Relaxed structures from a DFT study of interstitial O at the 1/2⟨110⟩ 60° dislocation in Cu (Fm-3m)

They can include metastable forms and reference structures, such as a clean host or a free molecule. Learned potentials proposed many of the starting structures, and made any amorphous part.

The defect in the dipole's cell (Cu630O), relaxed in PBEsol with the first 426 atoms held:
631
Lattice="38.3183 0 -0.6299 1.134 24.7042 0.6525 0 0 7.559" pbc="T T T"
Cu 37.302 9.267 -0.253
Cu 34.447 11.239 -0.177
Cu 25.798 4.902 -0.086
Cu 21.376 4.965 -0.121
Cu 16.905 5.121 -0.135
Cu 22.924 6.986 -0.073
Cu 27.272 6.958 -0.053
Cu 31.613 7.018 -0.056
Cu 18.603 7.118 -0.092
Cu 35.933 7.139 -0.117
Cu 33.022 9.123 -0.106
Cu 36.321 1.027 0.007
Cu 33.232 2.956 -0.027
Cu 37.722 3.107 0.033
Cu 30.205 4.933 -0.049
Cu 34.618 5.036 -0.019
Cu 24.434 9.028 -0.037
Cu 28.729 9.04 -0.048
Cu 20.152 9.137 -0.045
Cu 1.882 7.311 0.271
Cu 36.044 23.65 0.636
Cu 2.519 1.179 0.718
Cu 0.779 5.183 0.729
Cu 37.773 19.651 0.664
Cu 39.147 21.733 0.676
Cu 3.948 3.23 0.837
Cu 36.519 17.538 0.844
Cu 7.054 1.239 0.867
Cu 38.01 13.446 0.908
Cu 16.083 1.089 0.986
Cu 11.574 1.232 0.953
Cu 8.514 3.272 1.002
Cu 5.376 5.264 1.049
Cu 36.582 11.314 0.997
Cu 35.155 15.408 1.004
Cu 17.604 3.058 1.067
Cu 13.071 3.241 1.051
Cu 19.151 5.034 1.129
Cu 14.624 5.216 1.125
Cu 9.965 5.306 1.124
Cu 38.073 7.225 1.056
Cu 35.164 9.186 1.094
Cu 33.741 13.292 1.095
Cu 34.068 0.947 1.237
Cu 31.001 2.902 1.207
Cu 23.59 4.921 1.154
Cu 28.002 4.907 1.194
Cu 32.408 4.977 1.225
Cu 20.756 7.04 1.176
Cu 25.098 6.959 1.198
Cu 29.444 6.98 1.209
Cu 33.777 7.071 1.185
Cu 16.478 7.215 1.163
Cu 8.213 7.37 1.197
Cu 12.332 7.409 1.169
Cu 26.582 9.021 1.222
Cu 22.288 9.067 1.22
Cu 30.876 9.075 1.191
Cu 18.027 9.23 1.212
Cu 13.807 9.441 1.219
Cu 9.595 9.493 1.25
Cu 32.311 11.181 1.15
Cu 35.471 3.026 1.258
Cu 36.843 5.107 1.274
Cu 5.38 9.435 1.33
Cu 19.519 11.247 1.256
Cu 6.79 11.538 1.327
Cu 15.279 11.455 1.26
Cu 11.032 11.574 1.276
Cu 16.753 13.47 1.3
Cu 8.23 13.638 1.325
Cu 12.496 13.624 1.302
Cu 9.696 15.72 1.333
Cu 13.987 15.659 1.337
Cu 6.839 17.767 1.347
Cu 3.883 19.775 1.335
Cu 2.234 23.81 1.326
Cu 4.005 7.338 1.35
Cu 2.533 11.462 1.442
Cu 3.964 13.57 1.393
Cu 1.111 15.571 1.445
Cu 5.401 15.675 1.358
Cu 2.503 17.683 1.365
Cu 11.186 17.778 1.36
Cu 8.288 19.837 1.367
Cu 12.703 19.811 1.406
Cu 5.296 21.849 1.355
Cu 9.753 21.882 1.421
Cu 6.732 23.905 1.412
Cu 1.119 9.351 1.524
Cu 14.21 21.822 1.469
Cu 15.713 23.815 1.548
Cu 11.227 23.913 1.505
Cu 0.26 1.11 1.93
Cu 35.528 19.575 1.856
Cu 36.899 21.653 1.904
Cu 38.3 23.733 1.927
Cu 1.669 3.186 1.986
Cu 38.663 17.619 2.031
Cu 4.785 1.219 2.052
Cu 9.318 1.248 2.18
Cu 13.827 1.177 2.232
Cu 6.231 3.251 2.2
Cu 3.078 5.236 2.17
Cu 38.716 11.397 2.162
Cu 37.29 15.494 2.156
Cu 15.343 3.156 2.32
Cu 10.794 3.279 2.294
Cu 37.302 9.267 2.267
Cu 34.447 11.239 2.343
Cu 35.876 13.363 2.262
Cu 25.798 4.902 2.434
Cu 21.376 4.965 2.399
Cu 16.905 5.121 2.384
Cu 7.662 5.286 2.365
Cu 12.299 5.29 2.387
Cu 22.924 6.986 2.447
Cu 18.603 7.118 2.427
Cu 35.933 7.139 2.403
Cu 14.389 7.326 2.424
Cu 10.282 7.41 2.438
Cu 33.022 9.123 2.414
Cu 36.321 1.027 2.526
Cu 33.232 2.956 2.492
Cu 30.205 4.933 2.47
Cu 34.618 5.036 2.501
Cu 27.272 6.958 2.466
Cu 31.613 7.018 2.463
Cu 6.117 7.343 2.503
Cu 24.434 9.028 2.483
Cu 28.729 9.04 2.472
Cu 20.152 9.137 2.475
Cu 15.915 9.339 2.473
Cu 7.49 9.461 2.54
Cu 11.7 9.499 2.49
Cu 17.398 11.351 2.517
Cu 13.156 11.537 2.525
Cu 37.722 3.107 2.552
Cu 4.665 11.505 2.634
Cu 8.911 11.566 2.556
Cu 6.098 13.609 2.611
Cu 10.362 13.648 2.569
Cu 14.627 13.561 2.56
Cu 7.548 15.706 2.6
Cu 11.843 15.705 2.593
Cu 4.669 17.732 2.61
Cu 13.359 17.744 2.632
Cu 9.011 17.784 2.611
Cu 1.675 19.72 2.579
Cu 6.086 19.815 2.609
Cu 10.493 19.836 2.647
Cu 3.066 21.799 2.589
Cu 7.524 21.876 2.647
Cu 4.482 23.87 2.623
Cu 3.256 9.406 2.669
Cu 1.828 13.517 2.715
Cu 3.254 15.63 2.651
Cu 14.919 19.76 2.68
Cu 11.98 21.866 2.709
Cu 8.982 23.918 2.724
Cu 1.882 7.311 2.79
Cu 13.468 23.881 2.791
Cu 2.519 1.179 3.238
Cu 0.779 5.183 3.249
Cu 37.773 19.651 3.183
Cu 39.147 21.733 3.195
Cu 36.044 23.65 3.156
Cu 7.054 1.239 3.387
Cu 3.948 3.23 3.357
Cu 38.01 13.446 3.427
Cu 36.519 17.538 3.364
Cu 16.083 1.089 3.505
Cu 11.574 1.232 3.472
Cu 8.514 3.272 3.521
Cu 36.582 11.314 3.517
Cu 35.155 15.408 3.524
Cu 17.604 3.058 3.587
Cu 13.071 3.241 3.571
Cu 19.151 5.034 3.649
Cu 14.624 5.216 3.644
Cu 5.376 5.264 3.569
Cu 9.965 5.306 3.644
Cu 38.073 7.225 3.576
Cu 35.164 9.186 3.614
Cu 33.741 13.292 3.615
Cu 31.001 2.902 3.727
Cu 23.59 4.921 3.674
Cu 28.002 4.907 3.713
Cu 32.408 4.977 3.744
Cu 20.756 7.04 3.696
Cu 25.098 6.959 3.718
Cu 29.444 6.98 3.729
Cu 33.777 7.071 3.705
Cu 16.478 7.215 3.683
Cu 8.213 7.37 3.717
Cu 12.332 7.409 3.689
Cu 26.582 9.021 3.741
Cu 22.288 9.067 3.739
Cu 30.876 9.075 3.711
Cu 18.027 9.23 3.732
Cu 13.807 9.441 3.739
Cu 32.311 11.181 3.669
Cu 34.068 0.947 3.757
Cu 35.471 3.026 3.777
Cu 36.843 5.107 3.793
Cu 5.38 9.435 3.849
Cu 9.595 9.493 3.769
Cu 19.519 11.247 3.776
Cu 6.79 11.538 3.847
Cu 15.279 11.455 3.779
Cu 11.032 11.574 3.796
Cu 16.753 13.47 3.819
Cu 8.23 13.638 3.844
Cu 12.496 13.624 3.822
Cu 2.234 23.81 3.846
Cu 4.005 7.338 3.87
Cu 3.964 13.57 3.913
Cu 5.401 15.675 3.878
Cu 9.696 15.72 3.853
Cu 13.987 15.659 3.857
Cu 2.503 17.683 3.885
Cu 6.839 17.767 3.866
Cu 11.186 17.778 3.88
Cu 3.883 19.775 3.854
Cu 8.288 19.837 3.887
Cu 12.703 19.811 3.925
Cu 5.296 21.849 3.875
Cu 9.753 21.882 3.941
Cu 6.732 23.905 3.932
Cu 1.119 9.351 4.043
Cu 2.533 11.462 3.961
Cu 1.111 15.571 3.965
Cu 14.21 21.822 3.989
Cu 11.227 23.913 4.024
Cu 15.713 23.815 4.068
Cu 0.26 1.11 4.449
Cu 35.528 19.575 4.376
Cu 36.899 21.653 4.424
Cu 38.3 23.733 4.447
Cu 1.669 3.186 4.505
Cu 38.663 17.619 4.55
Cu 4.785 1.219 4.571
Cu 9.318 1.248 4.7
Cu 6.231 3.251 4.719
Cu 3.078 5.236 4.69
Cu 38.716 11.397 4.681
Cu 37.29 15.494 4.676
Cu 13.827 1.177 4.751
Cu 15.343 3.156 4.84
Cu 10.794 3.279 4.814
Cu 37.302 9.267 4.786
Cu 35.876 13.363 4.781
Cu 21.376 4.965 4.919
Cu 16.905 5.121 4.904
Cu 7.662 5.286 4.885
Cu 12.299 5.29 4.907
Cu 18.603 7.118 4.947
Cu 35.933 7.139 4.922
Cu 14.389 7.326 4.943
Cu 33.022 9.123 4.934
Cu 34.447 11.239 4.862
Cu 36.321 1.027 5.046
Cu 33.232 2.956 5.012
Cu 25.798 4.902 4.953
Cu 30.205 4.933 4.99
Cu 34.618 5.036 5.02
Cu 22.924 6.986 4.966
Cu 27.272 6.958 4.986
Cu 31.613 7.018 4.983
Cu 6.117 7.343 5.022
Cu 10.282 7.41 4.958
Cu 24.434 9.028 5.003
Cu 28.729 9.04 4.992
Cu 20.152 9.137 4.994
Cu 15.915 9.339 4.992
Cu 11.7 9.499 5.01
Cu 17.398 11.351 5.037
Cu 13.156 11.537 5.045
Cu 37.722 3.107 5.072
Cu 7.49 9.461 5.06
Cu 8.911 11.566 5.076
Cu 6.098 13.609 5.131
Cu 10.362 13.648 5.089
Cu 14.627 13.561 5.08
Cu 7.548 15.706 5.12
Cu 11.843 15.705 5.113
Cu 4.669 17.732 5.129
Cu 9.011 17.784 5.13
Cu 1.675 19.72 5.099
Cu 6.086 19.815 5.129
Cu 3.066 21.799 5.109
Cu 4.482 23.87 5.142
Cu 3.256 9.406 5.188
Cu 4.665 11.505 5.153
Cu 1.828 13.517 5.234
Cu 3.254 15.63 5.17
Cu 13.359 17.744 5.151
Cu 10.493 19.836 5.167
Cu 14.919 19.76 5.199
Cu 7.524 21.876 5.167
Cu 11.98 21.866 5.229
Cu 8.982 23.918 5.244
Cu 1.882 7.311 5.31
Cu 13.468 23.881 5.311
Cu 37.773 19.651 5.703
Cu 39.147 21.733 5.715
Cu 36.044 23.65 5.675
Cu 2.519 1.179 5.758
Cu 0.779 5.183 5.768
Cu 7.054 1.239 5.907
Cu 3.948 3.23 5.877
Cu 38.01 13.446 5.947
Cu 36.519 17.538 5.883
Cu 16.083 1.089 6.025
Cu 11.574 1.232 5.992
Cu 8.514 3.272 6.041
Cu 36.582 11.314 6.036
Cu 35.155 15.408 6.043
Cu 17.604 3.058 6.107
Cu 13.071 3.241 6.09
Cu 5.376 5.264 6.088
Cu 38.073 7.225 6.096
Cu 35.164 9.186 6.133
Cu 33.741 13.292 6.134
Cu 31.001 2.902 6.247
Cu 23.59 4.921 6.194
Cu 28.002 4.907 6.233
Cu 19.151 5.034 6.168
Cu 14.624 5.216 6.164
Cu 9.965 5.306 6.164
Cu 20.756 7.04 6.215
Cu 25.098 6.959 6.237
Cu 29.444 6.98 6.249
Cu 33.777 7.071 6.224
Cu 16.478 7.215 6.202
Cu 8.213 7.37 6.236
Cu 12.332 7.409 6.209
Cu 30.876 9.075 6.231
Cu 32.311 11.181 6.189
Cu 34.068 0.947 6.277
Cu 35.471 3.026 6.297
Cu 32.408 4.977 6.264
Cu 36.843 5.107 6.313
Cu 26.582 9.021 6.261
Cu 22.288 9.067 6.259
Cu 18.027 9.23 6.251
Cu 13.807 9.441 6.258
Cu 9.595 9.493 6.289
Cu 19.519 11.247 6.296
Cu 15.279 11.455 6.299
Cu 11.032 11.574 6.316
Cu 16.753 13.47 6.339
Cu 12.496 13.624 6.342
Cu 4.005 7.338 6.389
Cu 5.38 9.435 6.369
Cu 6.79 11.538 6.367
Cu 3.964 13.57 6.433
Cu 8.23 13.638 6.364
Cu 5.401 15.675 6.397
Cu 9.696 15.72 6.373
Cu 13.987 15.659 6.377
Cu 2.503 17.683 6.404
Cu 6.839 17.767 6.386
Cu 11.186 17.778 6.4
Cu 3.883 19.775 6.374
Cu 8.288 19.837 6.406
Cu 12.703 19.811 6.445
Cu 5.296 21.849 6.395
Cu 2.234 23.81 6.365
Cu 2.533 11.462 6.481
Cu 1.111 15.571 6.484
Cu 14.21 21.822 6.509
Cu 9.753 21.882 6.461
Cu 6.732 23.905 6.452
Cu 11.227 23.913 6.544
Cu 1.119 9.351 6.563
Cu 15.713 23.815 6.588
Cu 35.528 19.575 6.895
Cu 36.899 21.653 6.944
Cu 0.26 1.11 6.969
Cu 1.669 3.186 7.025
Cu 38.3 23.733 6.966
Cu 4.785 1.219 7.091
Cu 38.663 17.619 7.07
Cu 9.318 1.248 7.22
Cu 6.231 3.251 7.239
Cu 3.078 5.236 7.209
Cu 38.716 11.397 7.201
Cu 37.29 15.494 7.196
Cu 13.827 1.177 7.271
Cu 10.794 3.279 7.334
Cu 35.876 13.363 7.301
Cu 15.343 3.156 7.359
Cu 7.662 5.286 7.405
Cu 12.299 5.29 7.426
Cu 6.117 7.343 7.542
Cu 14.389 7.326 7.463
Cu 10.282 7.41 7.478
Cu 15.915 9.339 7.512
Cu 11.7 9.499 7.53
Cu 7.49 9.461 7.58
Cu 17.398 11.351 7.556
Cu 13.156 11.537 7.565
Cu 8.911 11.566 7.595
Cu 10.362 13.648 7.61
Cu 14.627 13.561 7.599
Cu 7.548 15.706 7.64
Cu 11.843 15.705 7.633
Cu 4.669 17.732 7.649
Cu 1.675 19.72 7.619
Cu 6.086 19.815 7.648
Cu 3.066 21.799 7.628
Cu 3.256 9.406 7.708
Cu 4.665 11.505 7.673
Cu 6.098 13.609 7.651
Cu 3.254 15.63 7.69
Cu 13.359 17.744 7.671
Cu 9.011 17.784 7.651
Cu 10.493 19.836 7.686
Cu 14.919 19.76 7.72
Cu 7.524 21.876 7.688
Cu 11.98 21.866 7.75
Cu 4.482 23.87 7.662
Cu 1.828 13.517 7.754
Cu 8.982 23.918 7.763
Cu 13.468 23.881 7.83
Cu 18.336 1 -0.264
Cu 22.833 0.84 -0.224
Cu 19.853 2.973 -0.183
Cu 27.311 0.819 -0.148
Cu 31.825 0.89 -0.055
Cu 24.318 2.863 -0.143
Cu 28.768 2.869 -0.081
Cu 30.177 11.137 -0.064
Cu 31.61 13.239 -0.093
Cu 25.913 11.086 -0.016
Cu 21.646 11.161 -0.005
Cu 23.119 13.186 0.028
Cu 27.364 13.174 -0.006
Cu 28.791 15.278 0.001
Cu 30.186 17.384 0.012
Cu 24.579 15.225 0.062
Cu 25.999 17.336 0.103
Cu 21.857 17.398 0.131
Cu 23.499 19.364 0.178
O 25.398 19.413 0.177
Cu 28.779 19.462 0.212
Cu 25.501 21.433 0.279
Cu 22.46 23.551 0.327
Cu 30.133 21.511 0.406
Cu 26.976 23.474 0.401
Cu 33.269 19.517 0.454
Cu 31.544 23.544 0.537
Cu 34.649 21.578 0.593
Cu 20.587 0.913 1.011
Cu 25.071 0.81 1.07
Cu 22.091 2.904 1.094
Cu 26.543 2.854 1.146
Cu 32.285 17.394 1.147
Cu 29.574 0.852 1.163
Cu 28.045 11.104 1.226
Cu 29.484 13.205 1.218
Cu 30.901 15.302 1.205
Cu 23.778 11.103 1.253
Cu 25.244 13.153 1.275
Cu 20.989 13.261 1.295
Cu 22.455 15.267 1.332
Cu 26.682 15.256 1.292
Cu 18.241 15.485 1.345
Cu 28.093 17.363 1.338
Cu 23.921 17.257 1.392
Cu 19.774 17.502 1.397
Cu 15.516 17.679 1.384
Cu 17.112 19.686 1.432
Cu 21.49 19.516 1.474
Cu 23.166 21.49 1.521
Cu 18.674 21.671 1.494
Cu 26.645 19.432 1.611
Cu 31.003 19.482 1.558
Cu 27.874 21.508 1.602
Cu 24.718 23.473 1.615
Cu 20.207 23.643 1.571
Cu 29.278 23.524 1.725
Cu 32.388 21.527 1.767
Cu 33.794 23.584 1.856
Cu 34.399 17.444 2.234
Cu 22.833 0.841 2.292
Cu 18.336 1.002 2.255
Cu 19.853 2.975 2.336
Cu 27.317 0.818 2.372
Cu 24.318 2.863 2.378
Cu 28.77 2.869 2.439
Cu 31.61 13.237 2.426
Cu 33.026 15.338 2.374
Cu 31.82 0.888 2.466
Cu 25.913 11.087 2.504
Cu 30.177 11.136 2.455
Cu 21.645 11.161 2.515
Cu 23.115 13.185 2.549
Cu 27.363 13.177 2.509
Cu 28.788 15.279 2.523
Cu 30.181 17.386 2.538
Cu 18.873 13.367 2.559
Cu 24.576 15.211 2.583
Cu 20.355 15.384 2.601
Cu 16.121 15.58 2.602
Cu 25.989 17.295 2.624
Cu 21.88 17.407 2.653
Cu 17.66 17.599 2.653
Cu 23.9 19.425 2.707
Cu 19.316 19.606 2.707
Cu 16.437 21.757 2.744
Cu 28.765 19.462 2.755
Cu 25.496 21.441 2.802
Cu 20.913 21.588 2.768
Cu 22.461 23.557 2.849
Cu 17.957 23.736 2.821
Cu 30.117 21.505 2.934
Cu 26.988 23.473 2.926
Cu 33.273 19.516 2.974
Cu 34.651 21.579 3.111
Cu 31.532 23.538 3.058
Cu 20.587 0.917 3.531
Cu 25.073 0.81 3.588
Cu 22.092 2.901 3.614
Cu 29.562 0.839 3.683
Cu 26.542 2.852 3.665
Cu 28.043 11.108 3.745
Cu 29.484 13.201 3.738
Cu 30.902 15.297 3.722
Cu 32.289 17.39 3.663
Cu 23.778 11.104 3.773
Cu 25.243 13.151 3.796
Cu 20.991 13.265 3.815
Cu 26.686 15.233 3.819
Cu 22.462 15.282 3.854
Cu 18.245 15.488 3.863
Cu 23.946 17.306 3.901
Cu 28.063 17.385 3.858
Cu 19.79 17.51 3.912
Cu 15.515 17.679 3.902
Cu 26.271 19.404 3.952
Cu 21.595 19.523 3.957
Cu 17.111 19.689 3.952
Cu 23.207 21.492 4.026
Cu 18.666 21.678 4.014
Cu 31.006 19.48 4.071
Cu 27.782 21.426 4.12
Cu 24.722 23.494 4.136
Cu 20.205 23.649 4.092
Cu 29.243 23.489 4.245
Cu 32.394 21.527 4.285
Cu 33.793 23.584 4.375
Cu 22.836 0.84 4.819
Cu 18.336 1.001 4.776
Cu 34.399 17.444 4.755
Cu 27.313 0.815 4.892
Cu 24.318 2.863 4.896
Cu 19.853 2.974 4.857
Cu 31.61 13.237 4.946
Cu 33.025 15.338 4.895
Cu 31.821 0.888 4.984
Cu 28.769 2.867 4.958
Cu 25.913 11.085 5.024
Cu 30.177 11.135 4.976
Cu 21.645 11.16 5.035
Cu 27.363 13.173 5.036
Cu 28.788 15.278 5.037
Cu 30.183 17.379 5.044
Cu 23.115 13.186 5.068
Cu 18.873 13.366 5.078
Cu 24.575 15.214 5.099
Cu 20.355 15.384 5.121
Cu 16.121 15.58 5.121
Cu 25.99 17.296 5.148
Cu 21.877 17.407 5.168
Cu 17.66 17.598 5.166
Cu 23.898 19.422 5.196
Cu 28.789 19.452 5.232
Cu 19.319 19.606 5.209
Cu 25.488 21.437 5.305
Cu 20.917 21.59 5.27
Cu 16.437 21.756 5.265
Cu 17.956 23.736 5.343
Cu 30.126 21.503 5.442
Cu 26.978 23.472 5.442
Cu 22.462 23.559 5.364
Cu 33.271 19.516 5.492
Cu 34.653 21.578 5.632
Cu 31.534 23.538 5.576
Cu 25.069 0.812 6.108
Cu 20.588 0.912 6.051
Cu 22.091 2.904 6.134
Cu 29.572 0.849 6.203
Cu 26.541 2.854 6.185
Cu 30.9 15.301 6.241
Cu 32.285 17.392 6.183
Cu 23.778 11.103 6.292
Cu 28.045 11.103 6.266
Cu 25.244 13.153 6.316
Cu 29.484 13.204 6.257
Cu 20.99 13.261 6.334
Cu 26.684 15.25 6.342
Cu 26.644 19.429 6.293
Cu 22.454 15.268 6.374
Cu 18.241 15.485 6.383
Cu 23.918 17.264 6.407
Cu 28.094 17.359 6.371
Cu 19.773 17.502 6.429
Cu 15.516 17.678 6.42
Cu 21.493 19.513 6.444
Cu 17.113 19.686 6.47
Cu 23.17 21.493 6.533
Cu 18.675 21.671 6.532
Cu 31.01 19.481 6.594
Cu 27.866 21.501 6.636
Cu 20.207 23.643 6.612
Cu 24.721 23.471 6.659
Cu 32.393 21.528 6.803
Cu 29.271 23.52 6.767
Cu 33.796 23.584 6.894
Cu 34.397 17.445 7.274
Cu 33.024 15.339 7.414
Cu 18.872 13.365 7.598
Cu 20.35 15.382 7.64
Cu 16.119 15.579 7.641
Cu 17.655 17.595 7.69
Cu 19.309 19.6 7.737
Cu 20.917 21.578 7.797
Cu 16.44 21.755 7.784
Cu 17.958 23.734 7.861
